Relaxed point defects in GaNaMg2Te4 (I-42m)

Each is one defect in a periodic cell, named by the atoms that it adds and removes. Nearby atoms may have rearranged, and its site needn't be the most stable one. Unless it was free, the lattice is the bulk crystal's, which may come from another functional.

Te in place of one Mg atom (Ga6Mg11Na6Te25, charge +2), relaxed in r2SCAN+rVV10:
48
Lattice="-10.1402 3.3801 -5.8547 -3.3801 10.1402 5.8547 3.3801 10.1402 -5.8547" pbc="T T T"
Mg -6.746 10.144 -8.779
Mg -3.305 13.449 -8.683
Te -8.604 8.6 -7.372
Te -4.904 11.647 -7.334
Te -8.689 15.284 -7.185
Na -6.693 6.813 -5.926
Ga -3.376 10.126 -5.855
Ga -10.051 10.194 -5.947
Na -0.06 13.455 -5.922
Na -6.701 13.439 -5.77
Ga -3.327 16.795 -5.757
Na -6.816 20.334 -5.763
Te -8.521 4.818 -4.483
Te -4.893 8.611 -4.365
Te 1.854 8.609 -4.358
Te -1.882 11.673 -4.366
Te -8.648 11.654 -4.332
Te -4.923 15.358 -4.327
Te -8.596 18.426 -4.329
Mg -3.361 6.762 -2.957
Mg -0.065 10.095 -3.018
Mg -6.7 10.193 -3.004
Te -10.147 6.755 -2.939
Mg -3.401 13.493 -2.902
Mg -10.14 13.562 -2.933
Mg -6.754 16.9 -2.873
Mg -0.06 16.991 -2.853
Mg -3.414 20.28 -2.915
Te -1.522 1.532 -1.523
Te -5.23 5.26 -1.502
Te -1.533 8.286 -1.482
Te -11.966 12.024 -1.476
Te -5.256 11.991 -1.468
Te -8.283 15.027 -1.485
Te -1.511 15.044 -1.52
Te -5.228 18.753 -1.465
Te -8.219 8.347 -1.346
Ga -0.094 20.229 -0.069
Na -3.388 10.151 -0.026
Ga -6.764 13.523 0.005
Na -3.383 16.876 -0.004
Ga -0.053 13.625 0.077
Te -1.635 5.351 1.34
Te -5.253 8.316 1.472
Te -8.279 11.996 1.484
Te -1.527 11.993 1.456
Te -5.243 15.038 1.482
Mg -3.386 13.526 2.885
